Relaxed structures: P63/mmc Ti2GaN(0001) on Pnma GdScO3(100)

11 cells of Ti2GaN(0001) on 2 of GdScO3(100), with [5-4-10] along [010]; the film is strained by +3.3% and −2.1% in the plane and −0.3% along its normal. The learned potential PET-MAD placed the film on the substrate, for up to three pairs of terminations. DFT then relaxed up to 6 Å on each side of the interface, with the rest of the substrate held and the rest of the film rigid, and the same atoms of each slab alone.

The interface (22 Ga, 28 Gd, 22 N, 84 O, 28 Sc and 44 Ti atoms), relaxed in r2SCAN+rVV10:
228
Lattice="0 7.9097 0 -10.9026 0 0 0 0 44.8" pbc="T T F"
O -7.445 0.139 6.594
O -1.994 0.139 6.594
O -7.445 3.818 6.593
O -1.994 3.818 6.593
O -10.326 1.98 7.039
O -4.874 1.98 7.039
Gd -8.085 5.934 7.273
Gd -2.633 5.934 7.273
Sc -5.626 0.117 7.446
Sc -0.175 0.117 7.446
Sc -5.627 3.841 7.445
Sc -0.176 3.841 7.445
Gd -8.239 1.981 7.587
Gd -2.788 1.981 7.587
O -5.97 5.934 7.611
O -0.519 5.934 7.611
O -9.327 4.501 8.536
O -3.875 4.501 8.536
O -9.326 7.364 8.536
O -3.875 7.364 8.536
O -6.475 0.512 9.189
O -1.024 0.512 9.189
O -6.477 3.441 9.188
O -1.025 3.441 9.188
O -8.901 1.978 9.862
O -3.45 1.978 9.862
Gd -10.753 5.933 9.863
Gd -5.302 5.933 9.863
Sc -8.212 0.018 10.214
Sc -2.761 0.018 10.214
Sc -8.212 3.937 10.215
Sc -2.761 3.937 10.215
O -7.498 5.933 10.456
O -2.046 5.933 10.456
Gd -5.563 1.978 10.605
Gd -0.112 1.978 10.605
O -9.837 4.496 11.367
O -4.386 4.496 11.367
O -9.836 7.369 11.368
O -4.384 7.369 11.368
O -7.136 0.512 11.959
O -1.685 0.512 11.959
O -7.136 3.443 11.959
O -1.685 3.443 11.959
Gd -8.277 5.932 12.714
Gd -2.825 5.932 12.714
O -10.223 1.977 12.773
O -4.771 1.977 12.773
Sc -5.451 0 13.072
Sc 0 0 13.072
Sc -5.451 3.955 13.072
Sc 0 3.955 13.072
Gd -8.077 1.977 13.43
Gd -2.626 1.977 13.43
O -6.131 5.932 13.371
O -0.68 5.932 13.371
O -9.218 4.467 14.185
O -3.767 4.467 14.185
O -9.218 7.398 14.185
O -3.767 7.398 14.185
O -6.492 0.512 14.829
O -1.041 0.512 14.829
O -6.492 3.443 14.829
O -1.041 3.443 14.829
O -8.857 1.977 15.642
O -3.406 1.977 15.642
Gd -10.803 5.932 15.584
Gd -5.352 5.932 15.584
Sc -8.177 0 15.942
Sc -2.726 0 15.942
Sc -8.177 3.955 15.942
Sc -2.726 3.955 15.942
O -7.497 5.932 16.241
O -2.046 5.932 16.241
Gd -5.551 1.977 16.3
Gd -0.1 1.977 16.3
O -9.862 4.467 17.055
O -4.41 4.467 17.055
O -9.862 7.398 17.055
O -4.41 7.398 17.055
O -7.136 0.512 17.699
O -1.685 0.512 17.699
O -7.136 3.443 17.699
O -1.685 3.443 17.699
O -10.223 1.977 18.513
O -4.771 1.977 18.513
Gd -8.277 5.932 18.454
Gd -2.825 5.932 18.454
Sc -5.451 0 18.812
Sc 0 0 18.812
Sc -5.451 3.955 18.812
Sc 0 3.955 18.812
O -6.131 5.932 19.111
O -0.68 5.932 19.111
Gd -8.077 1.977 19.17
Gd -2.626 1.977 19.17
O -9.218 4.467 19.925
O -3.767 4.467 19.925
O -9.218 7.398 19.925
O -3.767 7.398 19.925
O -1.05 0.499 20.523
O -1.052 3.438 20.526
O -6.51 3.474 20.538
O -6.485 0.488 20.57
Gd -10.752 5.968 21.338
O -8.804 1.967 21.395
O -3.356 1.982 21.441
Gd -5.352 5.929 21.358
Sc -2.691 3.989 21.63
Sc -8.187 3.984 21.685
Sc -8.174 7.888 21.662
Sc -2.7 7.86 21.685
Gd -0.091 1.979 21.949
O -7.512 5.92 21.916
Gd -5.532 2.007 21.957
O -1.982 5.936 21.983
O -4.372 4.395 22.784
O -9.812 4.591 22.898
O -4.263 7.277 22.927
O -9.877 7.449 22.859
O -1.599 0.638 23.282
O -7.133 3.459 23.352
O -1.614 3.64 23.441
O -7.146 0.192 23.459
O -10.135 2.074 24.048
O -5.066 1.863 24.105
Gd -2.814 5.687 24.197
Gd -8.303 6.057 24.174
Gd -2.897 2.075 24.506
Sc -0.104 0.361 24.602
Gd -8.007 1.852 24.61
Sc -5.549 3.943 24.568
Sc -10.837 3.894 24.668
Sc -5.426 7.742 24.695
O -6.177 5.803 24.865
O -3.704 3.98 25.534
O -1.011 5.509 25.802
O -9.076 4.78 25.912
O -3.942 6.561 25.947
O -9.711 7.588 25.95
Ti -5.679 5.892 27.114
Ti -4.627 2.896 27.238
Ti -2.676 5.008 27.181
Ti -3.679 0.066 27.291
Ti -7.672 3.62 27.267
Ti -10.579 4.338 27.333
Ti -8.652 6.5 27.299
Ti -0.639 7.121 27.276
Ti -6.617 0.79 27.4
Ti -9.595 1.378 27.373
Ti -1.614 2.086 27.37
N -4.347 4.616 28.331
N -6.302 2.473 28.424
N -9.281 3.123 28.437
N -1.348 3.836 28.415
N -7.294 5.303 28.368
N -2.339 6.696 28.374
N -5.304 7.441 28.431
N -8.273 0.255 28.472
N -0.354 0.921 28.466
N -3.306 1.713 28.462
N -10.259 5.995 28.47
Ti -3.005 3.397 29.539
Ti -5.959 4.138 29.51
Ti -3.989 6.254 29.528
Ti -2.008 0.469 29.579
Ti -4.979 1.245 29.572
Ti -7.957 1.964 29.59
Ti -0.035 2.653 29.587
Ti -8.936 4.802 29.573
Ti -1.039 5.524 29.561
Ti -6.96 6.962 29.559
Ti -9.936 7.683 29.6
Ga -3.679 0.047 31.718
Ga -6.652 0.766 31.718
Ga -9.626 1.486 31.718
Ga -1.697 2.205 31.718
Ga -4.67 2.924 31.718
Ga -7.644 3.643 31.718
Ga -10.617 4.362 31.718
Ga -2.688 5.081 31.718
Ga -5.661 5.8 31.718
Ga -8.635 6.519 31.718
Ga -0.705 7.238 31.718
Ti -2.011 0.514 33.847
Ti -4.985 1.233 33.847
Ti -7.958 1.952 33.847
Ti -0.029 2.671 33.847
Ti -3.003 3.39 33.847
Ti -5.976 4.109 33.847
Ti -8.95 4.828 33.847
Ti -1.02 5.547 33.847
Ti -3.994 6.266 33.847
Ti -6.967 6.985 33.847
Ti -9.941 7.704 33.847
N -8.287 0.271 34.996
N -0.357 0.99 34.996
N -3.331 1.709 34.996
N -6.304 2.428 34.996
N -9.278 3.147 34.996
N -1.349 3.866 34.996
N -4.322 4.585 34.996
N -7.295 5.304 34.996
N -10.269 6.023 34.996
N -2.34 6.742 34.996
N -5.313 7.461 34.996
Ti -3.659 0.025 36.142
Ti -6.632 0.744 36.142
Ti -9.606 1.463 36.142
Ti -1.677 2.182 36.142
Ti -4.65 2.901 36.142
Ti -7.623 3.62 36.142
Ti -10.597 4.339 36.142
Ti -2.668 5.058 36.142
Ti -5.641 5.777 36.142
Ti -8.615 6.496 36.142
Ti -0.685 7.215 36.142
Ga -1.999 0.488 38.295
Ga -4.973 1.207 38.295
Ga -7.946 1.926 38.295
Ga -0.017 2.645 38.295
Ga -2.99 3.364 38.295
Ga -5.964 4.083 38.295
Ga -8.937 4.802 38.295
Ga -1.008 5.521 38.295
Ga -3.982 6.24 38.295
Ga -6.955 6.959 38.295
Ga -9.929 7.678 38.295

The strained slab of P63/mmc Ti2GaN(0001) alone (22 Ga, 22 N and 44 Ti atoms), relaxed in r2SCAN+rVV10:
88
Lattice="0 7.9097 0 -10.9026 0 0 0 0 24" pbc="T T F"
Ti -3.696 0.045 6.495
Ti -6.67 0.764 6.495
Ti -9.643 1.483 6.495
Ti -1.714 2.203 6.495
Ti -4.688 2.922 6.495
Ti -7.661 3.641 6.495
Ti -10.634 4.36 6.495
Ti -2.705 5.079 6.495
Ti -5.679 5.798 6.495
Ti -8.652 6.517 6.495
Ti -0.723 7.236 6.495
N -8.318 0.286 7.614
N -0.389 1.005 7.614
N -3.362 1.724 7.614
N -6.336 2.443 7.614
N -9.309 3.163 7.614
N -1.38 3.881 7.614
N -4.354 4.6 7.614
N -7.327 5.319 7.615
N -10.3 6.039 7.614
N -2.371 6.758 7.614
N -5.345 7.477 7.614
Ti -2.04 0.529 8.758
Ti -5.013 1.248 8.758
Ti -7.987 1.967 8.758
Ti -0.058 2.686 8.758
Ti -3.031 3.405 8.758
Ti -6.005 4.124 8.758
Ti -8.978 4.843 8.758
Ti -1.049 5.562 8.758
Ti -4.022 6.282 8.758
Ti -6.996 7 8.758
Ti -9.969 7.72 8.758
Ga -3.711 0.065 10.912
Ga -6.684 0.784 10.912
Ga -9.658 1.503 10.912
Ga -1.728 2.222 10.912
Ga -4.702 2.941 10.912
Ga -7.675 3.66 10.912
Ga -10.649 4.379 10.912
Ga -2.72 5.098 10.912
Ga -5.693 5.817 10.912
Ga -8.666 6.536 10.912
Ga -0.737 7.256 10.912
Ti -2.043 0.531 13.041
Ti -5.017 1.25 13.041
Ti -7.99 1.969 13.041
Ti -0.061 2.688 13.041
Ti -3.034 3.408 13.041
Ti -6.008 4.127 13.041
Ti -8.981 4.846 13.041
Ti -1.052 5.565 13.041
Ti -4.026 6.284 13.041
Ti -6.999 7.003 13.041
Ti -9.972 7.722 13.041
N -8.319 0.288 14.191
N -0.389 1.007 14.191
N -3.363 1.726 14.191
N -6.336 2.445 14.191
N -9.31 3.164 14.191
N -1.38 3.883 14.191
N -4.354 4.603 14.191
N -7.327 5.321 14.191
N -10.301 6.041 14.191
N -2.372 6.76 14.191
N -5.345 7.479 14.191
Ti -3.691 0.042 15.337
Ti -6.664 0.761 15.337
Ti -9.637 1.48 15.337
Ti -1.708 2.2 15.337
Ti -4.682 2.919 15.337
Ti -7.655 3.638 15.337
Ti -10.629 4.357 15.337
Ti -2.7 5.076 15.337
Ti -5.673 5.795 15.337
Ti -8.646 6.514 15.337
Ti -0.717 7.233 15.337
Ga -2.031 0.505 17.49
Ga -5.005 1.224 17.49
Ga -7.978 1.943 17.49
Ga -0.049 2.663 17.49
Ga -3.022 3.382 17.49
Ga -5.996 4.101 17.49
Ga -8.969 4.82 17.49
Ga -1.04 5.539 17.49
Ga -4.013 6.258 17.49
Ga -6.987 6.977 17.49
Ga -9.96 7.696 17.49

The interface (22 Ga, 28 Gd, 22 N, 84 O, 28 Sc and 44 Ti atoms), relaxed in r2SCAN+rVV10:
228
Lattice="0 7.9097 0 -10.9026 0 0 0 0 44.8" pbc="T T F"
O -7.445 0.139 6.58
O -1.994 0.139 6.58
O -7.445 3.818 6.579
O -1.994 3.818 6.579
O -10.326 1.98 7.025
O -4.874 1.98 7.025
Gd -8.085 5.934 7.259
Gd -2.633 5.934 7.259
Sc -5.626 0.117 7.432
Sc -0.175 0.117 7.432
Sc -5.627 3.841 7.431
Sc -0.176 3.841 7.431
Gd -8.239 1.981 7.573
Gd -2.788 1.981 7.573
O -5.97 5.934 7.597
O -0.519 5.934 7.597
O -9.327 4.501 8.522
O -3.875 4.501 8.522
O -9.326 7.364 8.522
O -3.875 7.364 8.522
O -6.475 0.512 9.175
O -1.024 0.512 9.175
O -6.477 3.441 9.173
O -1.025 3.441 9.173
O -8.901 1.978 9.848
O -3.45 1.978 9.848
Gd -10.753 5.933 9.849
Gd -5.302 5.933 9.849
Sc -8.212 0.018 10.2
Sc -2.761 0.018 10.2
Sc -8.212 3.937 10.2
Sc -2.761 3.937 10.2
O -7.498 5.933 10.442
O -2.046 5.933 10.442
Gd -5.563 1.978 10.59
Gd -0.112 1.978 10.59
O -9.837 4.496 11.353
O -4.386 4.496 11.353
O -9.836 7.369 11.354
O -4.384 7.369 11.354
O -7.136 0.512 11.944
O -1.685 0.512 11.944
O -7.136 3.443 11.944
O -1.685 3.443 11.944
Gd -8.277 5.932 12.7
Gd -2.825 5.932 12.7
O -10.223 1.977 12.758
O -4.771 1.977 12.758
Sc -5.451 0 13.058
Sc 0 0 13.058
Sc -5.451 3.955 13.058
Sc 0 3.955 13.058
Gd -8.077 1.977 13.416
Gd -2.626 1.977 13.416
O -6.131 5.932 13.357
O -0.68 5.932 13.357
O -9.218 4.467 14.171
O -3.767 4.467 14.171
O -9.218 7.398 14.171
O -3.767 7.398 14.171
O -6.492 0.512 14.814
O -1.041 0.512 14.814
O -6.492 3.443 14.814
O -1.041 3.443 14.814
O -8.857 1.977 15.628
O -3.406 1.977 15.628
Gd -10.803 5.932 15.57
Gd -5.352 5.932 15.57
Sc -8.177 0 15.928
Sc -2.726 0 15.928
Sc -8.177 3.955 15.928
Sc -2.726 3.955 15.928
O -7.497 5.932 16.227
O -2.046 5.932 16.227
Gd -5.551 1.977 16.286
Gd -0.1 1.977 16.286
O -9.862 4.467 17.041
O -4.41 4.467 17.041
O -9.862 7.398 17.041
O -4.41 7.398 17.041
O -7.136 0.512 17.684
O -1.685 0.512 17.684
O -7.136 3.443 17.684
O -1.685 3.443 17.684
Gd -8.277 5.932 18.44
Gd -2.825 5.932 18.44
O -10.223 1.977 18.498
O -4.771 1.977 18.498
Sc -5.451 0 18.798
Sc 0 0 18.798
Sc -5.451 3.955 18.798
Sc 0 3.955 18.798
O -6.131 5.932 19.097
O -0.68 5.932 19.097
Gd -8.077 1.977 19.156
Gd -2.626 1.977 19.156
O -9.218 4.467 19.911
O -3.767 4.467 19.911
O -9.218 7.398 19.911
O -3.767 7.398 19.911
O -6.488 0.524 20.525
O -1.045 0.502 20.547
O -6.493 3.446 20.526
O -1.071 3.426 20.535
Gd -5.299 5.914 21.281
O -8.812 1.978 21.393
O -3.414 1.964 21.415
Gd -10.836 5.961 21.354
Sc -8.147 0.004 21.626
Sc -2.737 3.932 21.645
Sc -8.165 3.975 21.636
Sc -2.712 7.906 21.676
O -7.449 5.934 21.94
O -2.116 5.918 21.901
Gd -5.591 1.981 22.036
Gd -0.087 1.994 22.034
O -9.838 4.458 22.731
O -4.459 4.402 22.787
O -4.374 7.332 22.817
O -9.81 7.468 22.763
O -7.059 0.433 23.414
O -1.593 0.587 23.358
O -7.115 3.422 23.368
O -1.683 3.521 23.426
Gd -2.754 5.779 24.146
Gd -8.242 6.05 24.09
O -4.922 1.909 24.243
O -10.319 2.05 24.243
O -0.59 5.997 24.419
Sc -10.847 4.083 24.531
Sc -10.869 7.894 24.534
Sc -5.524 3.951 24.562
Sc -5.373 7.799 24.561
Gd -2.795 1.991 24.692
Gd -8.175 1.977 24.774
O -6.176 5.886 25.097
O -3.719 4.1 25.445
O -9.078 4.529 25.449
O -3.483 7.468 25.437
O -8.921 7.755 25.415
Ga -6.809 3.049 27.234
Ga -6.283 5.891 27.211
Ga -5.835 0.601 27.32
Ga -3.972 3.896 27.328
Ga -1.158 4.406 27.32
Ga -9.205 4.936 27.294
Ga -3.344 7.236 27.327
Ga -8.574 7.816 27.301
Ga -0.478 7.355 27.402
Ga -2.004 1.697 27.494
Ga -10.311 2.272 27.479
Ti -3.946 2.026 29.384
Ti -5.87 4.22 29.412
Ti -2.877 4.952 29.435
Ti -7.88 6.354 29.357
Ti -4.934 7.077 29.447
Ti -9.902 0.611 29.522
Ti -6.925 1.351 29.517
Ti -8.875 3.463 29.46
Ti -10.841 5.654 29.461
Ti -0.937 2.779 29.625
Ti -1.951 7.824 29.552
N -3.625 0.371 30.629
N -8.567 1.799 30.645
N -5.576 2.533 30.594
N -2.628 3.256 30.623
N -7.542 4.684 30.583
N -4.571 5.401 30.593
N -1.596 6.12 30.633
N -9.522 6.826 30.624
N -6.578 7.551 30.608
N -0.622 1.078 30.694
N -10.504 3.978 30.657
Ti -4.258 3.721 31.747
Ti -6.241 5.877 31.748
Ti -8.213 0.104 31.769
Ti -5.246 0.849 31.765
Ti -2.301 1.569 31.799
Ti -10.186 2.289 31.809
Ti -7.218 3.01 31.759
Ti -1.282 4.456 31.802
Ti -9.191 5.16 31.76
Ti -3.275 6.587 31.768
Ti -0.287 7.302 31.8
Ga -9.896 0.572 33.918
Ga -6.922 1.291 33.918
Ga -3.949 2.01 33.918
Ga -0.975 2.729 33.918
Ga -8.905 3.448 33.918
Ga -5.931 4.167 33.918
Ga -2.958 4.886 33.918
Ga -10.887 5.605 33.918
Ga -7.913 6.324 33.918
Ga -4.94 7.043 33.918
Ga -1.966 7.763 33.918
Ti -8.232 0.107 36.049
Ti -5.258 0.826 36.049
Ti -2.285 1.545 36.049
Ti -10.214 2.264 36.049
Ti -7.241 2.983 36.049
Ti -4.267 3.702 36.049
Ti -1.294 4.421 36.049
Ti -9.223 5.14 36.049
Ti -6.25 5.859 36.049
Ti -3.276 6.578 36.049
Ti -0.303 7.297 36.049
N -3.605 0.352 37.186
N -0.631 1.071 37.186
N -8.56 1.79 37.186
N -5.587 2.509 37.186
N -2.613 3.229 37.186
N -10.543 3.948 37.186
N -7.569 4.667 37.186
N -4.596 5.386 37.186
N -1.622 6.105 37.186
N -9.552 6.824 37.186
N -6.578 7.543 37.186
Ti -9.882 0.588 38.317
Ti -6.909 1.307 38.317
Ti -3.935 2.026 38.317
Ti -0.962 2.746 38.317
Ti -8.891 3.465 38.317
Ti -5.917 4.184 38.317
Ti -2.944 4.903 38.317
Ti -10.873 5.622 38.317
Ti -7.9 6.341 38.317
Ti -4.926 7.06 38.317
Ti -1.953 7.779 38.317

The strained slab of P63/mmc Ti2GaN(0001) alone (22 Ga, 22 N and 44 Ti atoms), relaxed in r2SCAN+rVV10:
88
Lattice="0 7.9097 0 -10.9026 0 0 0 0 24" pbc="T T F"
Ga -8.205 0.167 6.494
Ga -5.231 0.886 6.494
Ga -2.258 1.605 6.494
Ga -10.187 2.324 6.494
Ga -7.213 3.043 6.494
Ga -4.24 3.762 6.494
Ga -1.267 4.481 6.494
Ga -9.196 5.2 6.494
Ga -6.222 5.919 6.494
Ga -3.249 6.638 6.494
Ga -0.275 7.357 6.494
Ti -9.868 0.618 8.643
Ti -6.895 1.337 8.643
Ti -3.922 2.056 8.643
Ti -0.948 2.775 8.643
Ti -8.877 3.494 8.643
Ti -5.904 4.213 8.643
Ti -2.93 4.932 8.643
Ti -10.86 5.651 8.643
Ti -7.886 6.37 8.643
Ti -4.913 7.089 8.643
Ti -1.939 7.808 8.643
N -3.599 0.374 9.809
N -0.626 1.093 9.809
N -8.555 1.812 9.809
N -5.581 2.531 9.809
N -2.608 3.25 9.809
N -10.537 3.969 9.809
N -7.564 4.688 9.809
N -4.59 5.407 9.809
N -1.617 6.126 9.809
N -9.546 6.845 9.809
N -6.572 7.564 9.809
Ti -8.229 0.134 10.951
Ti -5.255 0.853 10.951
Ti -2.282 1.572 10.951
Ti -10.211 2.291 10.951
Ti -7.237 3.01 10.951
Ti -4.264 3.729 10.951
Ti -1.291 4.449 10.951
Ti -9.22 5.168 10.951
Ti -6.246 5.887 10.951
Ti -3.273 6.606 10.951
Ti -0.299 7.325 10.951
Ga -9.899 0.583 13.089
Ga -6.925 1.302 13.089
Ga -3.952 2.022 13.089
Ga -0.978 2.741 13.089
Ga -8.907 3.46 13.089
Ga -5.934 4.179 13.089
Ga -2.96 4.898 13.089
Ga -10.89 5.617 13.089
Ga -7.916 6.336 13.089
Ga -4.943 7.055 13.089
Ga -1.969 7.774 13.089
Ti -8.235 0.118 15.22
Ti -5.261 0.837 15.22
Ti -2.288 1.556 15.22
Ti -10.217 2.276 15.22
Ti -7.244 2.995 15.22
Ti -4.27 3.714 15.22
Ti -1.297 4.433 15.22
Ti -9.226 5.152 15.22
Ti -6.252 5.871 15.22
Ti -3.279 6.59 15.22
Ti -0.305 7.309 15.22
N -3.607 0.364 16.358
N -0.634 1.083 16.358
N -8.563 1.802 16.358
N -5.59 2.521 16.358
N -2.616 3.24 16.358
N -10.545 3.959 16.358
N -7.572 4.678 16.358
N -4.598 5.397 16.358
N -1.625 6.116 16.358
N -9.554 6.835 16.358
N -6.581 7.554 16.358
Ti -9.885 0.6 17.488
Ti -6.912 1.319 17.488
Ti -3.938 2.038 17.488
Ti -0.965 2.757 17.488
Ti -8.894 3.476 17.488
Ti -5.92 4.195 17.488
Ti -2.947 4.914 17.488
Ti -10.876 5.633 17.488
Ti -7.903 6.352 17.488
Ti -4.929 7.071 17.488
Ti -1.956 7.791 17.488
